Relaxed structures: amorphous Co80B12Nb8

A learned potential made each cell by melting and quenching, and DFT then relaxed it at 0 K.

A cell of the glass, with its volume free (12 B, 80 Co and 8 Nb atoms), relaxed in r2SCAN:
100
Lattice="10.255 0 0 0 10.255 0 0 0 10.255" pbc="T T T"
Co 5.492 3.428 0.197
B 1.456 0.405 0.307
Co 6.812 5.311 0.319
Nb 2.644 4.176 0.398
Co 3.21 7.098 0.75
B 6.638 8.991 0.689
Co 4.688 9.295 0.702
Co 10.05 1.562 0.803
Co 0.559 6.126 1.1
Co 8.14 2.946 1.356
Co 10.109 9.502 1.419
Nb 6.27 1.222 1.534
Co 2.571 9.492 1.51
Co 2.257 1.879 1.579
Co 8.734 5.256 1.588
Co 4.769 5.558 1.61
Co 6.872 6.98 1.948
Co 4.354 2.996 2.104
Co 7.889 9.425 2.214
Nb 0.376 3.409 2.387
Co 9.191 7.502 2.45
Co 6.49 4.216 2.526
Co 2.287 5.416 2.474
Co 1.309 7.78 2.55
Co 4.089 0.665 2.711
B 2.594 3.555 2.866
Nb 5.378 8.787 2.869
Co 1.06 0.525 2.972
Co 8.889 1.185 3.011
Co 3.682 7.08 3.178
B 7.28 2.441 3.36
Co 0.083 5.795 3.536
Co 7.992 5.918 3.793
Co 8.839 3.697 3.947
Co 9.939 9.174 3.929
Co 6.656 0.399 4.013
Co 5.68 6.277 3.984
Co 2.646 1.976 4.086
Co 4.043 4.474 4.11
B 1.997 6.495 4.065
Co 5.294 2.36 4.156
Co 7.445 8.221 4.257
Nb 2.675 9.125 4.275
Co 0.08 1.695 4.856
Co 6.543 4.155 4.857
Nb 1.502 4.291 5.079
Co 4.483 0.428 5.168
Co 0.825 7.475 5.215
Co 7.807 2.078 5.345
Co 5.083 8.099 5.432
Co 3.362 6.437 5.515
Co 8.628 10.189 5.482
Co 9.337 5.453 5.681
B 9.518 3.352 5.871
Co 8.924 7.907 5.937
B 0.846 9.344 5.869
Co 6.976 6.258 5.966
Co 2.144 0.673 6.058
Co 3.433 2.798 6.147
Co 6.431 9.985 6.339
Co 5.756 2.317 6.624
Co 5.071 4.694 6.627
Co 2.78 8.535 6.791
Co 7.63 3.944 6.896
Co 1.105 6.073 6.94
Co 0.892 2.536 6.977
B 3.134 5.095 6.969
Co 10.209 0.412 7.073
B 4.869 8.93 7.338
Co 4.248 0.575 7.533
Co 4.6 6.875 7.541
Co 7.828 1.252 7.614
Co 6.686 7.895 7.582
B 2.579 1.762 7.808
Co 9.741 4.257 7.79
Co 8.8 6.579 7.762
Co 0.461 8.26 7.753
Co 8.444 9.27 7.895
Co 1.916 4.236 8.207
B 5.96 3.73 8.301
Co 6.721 5.665 8.34
Co 4.024 3.046 8.42
Co 1.977 10.173 8.465
Co 2.563 6.624 8.727
Co 9.571 2.057 8.776
Co 6.036 1.722 8.965
Co 3.659 8.701 9.029
Co 6.093 9.67 9.006
Co 4.473 5.252 9.228
Co 0.34 6.101 9.17
Co 7.78 3.429 9.32
Co 10.117 10.031 9.354
Co 1.544 2.191 9.465
B 8.631 5.344 9.507
Co 5.628 7.296 9.938
Co 8.009 0.37 10.14
Nb 3.789 1.113 10.079
Co 1.307 8.248 10.104
Co 10.151 3.977 10.167
Nb 8.526 7.787 10.152

A cell of the glass, with its volume free (12 B, 80 Co and 8 Nb atoms), relaxed in r2SCAN:
100
Lattice="10.2573 0 0 0 10.2573 0 0 0 10.2573" pbc="T T T"
Co 0.645 4.404 0.02
Co 7.405 0.154 0.255
Co 4.146 1.85 0.313
Co 9.406 1.887 0.488
Co 6.814 2.371 0.565
Nb 7.994 8.044 0.66
Nb 1.633 0.149 0.94
Co 1.957 2.664 0.909
Co 8.691 3.975 0.999
B 7.654 5.749 1.176
Nb 4.541 6.318 1.228
Co 5.27 0.184 1.254
B 2.497 4.671 1.252
Co 1.788 6.525 1.38
Co 9.741 6.337 1.546
Co 9.331 10.057 1.658
Co 3.543 8.836 1.832
Co 6.358 4.413 1.904
Co 3.968 3.514 2.018
Co 5.979 8.546 2.286
Co 0.566 4.134 2.424
Co 0.721 8.361 2.357
Co 7.202 0.195 2.617
Co 0.238 1.603 2.644
Co 5.898 2.183 2.599
Co 3.772 1.113 2.74
Co 6.952 6.577 2.928
Co 8.28 2.635 3.063
Co 8.629 4.986 3.088
B 4.88 4.985 3.18
Co 2.724 5.158 3.328
Co 2.151 2.639 3.408
Co 8.785 8.28 3.392
B 0.055 9.896 3.515
Co 2.541 7.648 3.618
Co 4.756 7.067 3.706
Co 0.293 6.179 3.827
Co 2.009 10.16 3.775
Co 4.377 3.155 4.183
Co 4.353 9.407 4.181
Co 8.746 0.539 4.278
Nb 6.723 4.226 4.65
B 1.052 4.444 4.636
Co 6.697 8.699 4.615
Nb 6.148 1.322 4.884
Co 0.353 2.39 4.878
Co 0.686 8.316 4.872
Co 8.212 6.494 4.974
Co 4.401 5.285 5.146
Co 3.482 1.202 5.212
B 8.366 2.378 5.248
B 6.149 6.565 5.152
Co 9.304 4.289 5.335
Co 2.118 6.209 5.437
Co 2.564 3.556 5.637
Co 0.288 0.166 5.846
Co 8.827 8.728 5.924
Co 2.672 9.338 6.064
Co 4.511 7.505 6.201
Co 10.177 6.499 6.318
Co 7.921 0.534 6.536
Co 4.849 3.176 6.513
Co 5.549 9.711 6.563
Co 6.993 7.548 6.732
Co 1.662 1.652 6.924
Co 7.303 3.148 6.919
Co 9.542 2.174 7.022
Co 5.942 5.419 6.983
Co 3.321 5.186 7.15
B 6.049 1.371 7.252
Co 8.314 5.415 7.345
Co 0.589 8.589 7.314
Nb 0.83 4.306 7.377
Co 3.82 1.042 7.509
Co 2.42 7.255 7.561
B 5.643 8.161 8.052
Co 8.969 7.659 8.196
Co 3.9 8.956 8.16
B 4.71 4.437 8.277
Co 7.334 9.345 8.342
Co 3.028 3.138 8.494
Co 1.877 9.944 8.574
Co 7.659 1.663 8.724
Co 5.428 2.586 8.72
Co 9.104 3.559 8.841
Co 4.547 6.506 8.804
Nb 9.591 0.017 8.868
Co 0.734 6.588 8.923
Co 6.869 6.932 9.05
Co 5.464 0.304 9.06
Co 0.807 2.114 9.074
B 2.667 1.336 9.396
Nb 6.747 4.568 9.47
Co 2.617 5.393 9.48
Co 8.977 5.814 9.653
Co 2.741 7.96 10.003
B 3.663 9.991 10.027
Co 5.346 8.458 10.138
Co 4.434 4.163 10.236
Co 0.284 8.359 10.256

A cell of the glass, with its volume free (12 B, 80 Co and 8 Nb atoms), relaxed in r2SCAN:
100
Lattice="10.2484 0 0 0 10.2484 0 0 0 10.2484" pbc="T T T"
Co 9.719 7.798 0.048
B 7.695 1.684 0.116
B 9.543 1.473 0.405
Co 6.853 3.47 0.421
Co 3.33 5.588 0.485
Co 0.845 10.017 0.53
Co 6.148 9.94 0.578
Co 8.548 9.983 0.557
Co 7.374 7.745 1.024
Co 5.181 1.813 1.106
Co 4.696 7.961 1.164
Co 0.644 5.72 1.332
Co 9.072 3.232 1.389
Co 3.515 9.997 1.427
Co 1.044 1.997 1.532
Nb 1.944 7.771 1.515
B 9.134 6.674 1.707
Co 2.582 3.922 1.825
Co 7.481 5.377 1.757
Co 5.122 4.302 1.913
B 5.782 6.348 1.885
Co 7.292 1.467 2.049
B 0.601 3.798 2.334
Co 9.835 8.696 2.267
Co 9.546 0.799 2.536
Co 3.355 1.769 2.581
Co 7.615 9.467 2.724
Co 3.969 6.156 2.936
Co 1.567 0.123 2.969
Co 5.344 0.132 3.002
Co 7.426 3.553 3.126
Co 9.44 5.047 3.082
B 0.112 6.922 3.085
Co 5.936 7.909 3.155
Co 5.425 2.558 3.43
Co 3.647 8.46 3.427
Co 8.152 7.11 3.457
B 3.502 3.542 3.583
Nb 1.715 5.367 3.84
B 3.334 0.215 3.899
Co 1.645 2.668 3.945
Co 9.474 2.793 3.9
Co 6.242 5.588 3.865
Co 7.734 1.183 4.417
Nb 1.435 8.342 4.46
Co 9.11 8.905 4.62
Co 10.18 0.734 4.847
B 5.696 1.079 4.808
Co 6.736 9.332 4.915
Co 4.467 4.589 4.969
Co 8.144 4.795 4.962
Co 3.856 2.06 5.177
Co 9.868 6.563 5.175
Co 5.242 7.269 5.284
Co 4.503 9.786 5.349
Co 3.144 6.616 5.384
Co 6.394 3.041 5.491
Co 0.143 4.224 5.502
Co 2.129 0.517 5.644
B 1.055 2.419 5.834
Co 7.578 7.171 5.779
Co 2.499 4.124 6.059
Co 6.324 5.201 6.316
Co 8.517 2.558 6.44
Co 0.557 9.093 6.619
Co 6.413 0.984 6.712
Co 8.378 9.72 6.665
Co 1.364 6.189 6.86
Co 0.036 1.223 7.118
Nb 3.166 8.451 7.056
Co 5.989 8.665 7.074
Co 8.733 4.946 7.2
Co 4.674 3.165 7.311
Co 4.173 0.739 7.363
Co 2.371 2.22 7.416
Nb 4.347 5.798 7.711
Nb 9.37 7.383 7.696
Co 0.472 3.744 7.787
Co 7.001 6.465 8.141
Co 1.949 0.081 8.242
Co 6.697 4.034 8.364
Co 7.991 0.913 8.508
Co 2.672 4.223 8.627
B 6.211 10.062 8.565
Co 9.85 9.831 8.763
Co 1.279 8.176 8.861
Co 7.737 8.707 9.011
Co 5.768 1.74 9.058
Co 8.815 2.979 9.056
Co 5.612 7.928 9.23
Co 0.657 1.794 9.252
Co 1.198 5.95 9.285
Co 4.31 9.837 9.314
Co 3.37 7.454 9.413
Co 4.631 3.77 9.776
Nb 8.699 5.421 9.876
Nb 2.973 1.769 10.045
B 2.553 9.347 9.986
Co 0.829 3.84 10.233
Co 5.829 5.804 10.185

A cell of the glass, with its volume free (12 B, 80 Co and 8 Nb atoms), relaxed in r2SCAN:
100
Lattice="10.2474 0 0 0 10.2474 0 0 0 10.2474" pbc="T T T"
Co 5.402 2.577 0.13
Co 7.605 3.555 0.062
Co 5.808 7.307 0.078
Co 7.811 1.182 0.187
Co 6.09 9.924 0.221
Co 5.77 5.089 0.912
B 1.888 2.631 1.091
Nb 1.555 4.936 1.067
Co 0.247 8.745 1.064
Co 9.848 2.618 1.23
Co 3.69 6.761 1.356
Nb 3.634 1.094 1.467
Co 9.11 4.879 1.473
B 1.47 7.237 1.511
Co 3.783 3.746 1.642
Co 1.039 0.708 1.652
B 7.882 2.192 1.886
Co 2.628 8.933 1.873
Co 7.416 7.787 2.02
Co 6.125 0.986 2.091
B 5.646 6.73 2.182
Co 5.163 8.83 2.175
Nb 8.736 10.151 2.174
Co 6.307 3.388 2.339
Co 9.925 6.803 2.489
Co 7.366 5.597 2.852
Co 1.854 2.792 3.015
B 4.212 7.127 3.22
Co 8.64 3.402 3.293
Co 0.413 4.648 3.252
Co 4.886 5.151 3.325
Co 2.162 6.601 3.271
Co 10.082 1.592 3.633
Co 4.474 2.719 3.694
Nb 0.8 8.945 3.715
Co 2.313 0.716 3.775
Co 6.967 9.442 3.79
Co 7.193 1.694 4.001
Co 3.348 8.629 4.104
Co 2.746 4.512 4.235
Co 5.993 7.33 4.159
Co 8.608 7.644 4.154
Nb 4.795 0.289 4.279
Co 6.67 4.146 4.708
B 7.392 6.134 4.838
Co 8.992 4.962 4.855
Co 8.885 10.236 4.874
Co 0.581 6.373 5.061
Co 0.77 3.437 5.235
Co 3.927 6.501 5.183
Co 2.962 2.31 5.582
Co 0.67 1.043 5.837
Co 5.66 2.273 5.754
Co 2.621 10.021 5.885
Nb 8.598 2.631 6.025
Co 4.431 4.326 5.964
Co 9.952 8.51 5.964
Co 6.789 0.27 6.056
Co 2.195 7.794 6.071
Co 7.303 8.33 6.102
Co 4.882 8.517 6.102
Co 2.16 5.196 6.412
Co 6.137 5.97 6.355
Co 8.672 6.54 6.497
B 6.374 3.876 6.763
Co 4.587 0.518 6.929
Co 10.065 4.723 7.047
Co 8.906 0.308 7.23
Co 1.408 3.09 7.574
Co 0.94 9.501 7.644
Co 0.666 6.984 7.68
Co 4.373 2.726 7.753
Co 2.465 1.097 7.865
B 0.322 1.244 7.869
Nb 4.032 6.699 7.853
B 3.328 4.423 7.954
Co 7.873 4.479 8.008
Co 3.305 9.059 7.989
Nb 6.715 1.874 8.194
Co 6.938 6.958 8.246
Co 8.936 8.343 8.177
Co 5.994 9.11 8.23
B 9.07 6.128 8.457
Co 9.145 2.381 8.747
Co 5.682 4.67 8.669
Co 1.653 5.226 8.79
B 7.774 10.082 8.857
Co 4.31 0.755 9.26
B 0.427 8.511 9.306
Co 9.84 4.396 9.487
Co 9.761 0.099 9.584
Co 3.067 3.075 9.638
Co 1.072 1.929 9.701
Co 2.152 7.419 9.797
Co 3.795 5.279 9.893
Co 1.964 9.928 9.895
Co 7.785 5.955 10.147
Co 10.092 6.706 10.151
Co 8.033 8.575 10.245
Co 4.056 8.784 10.162
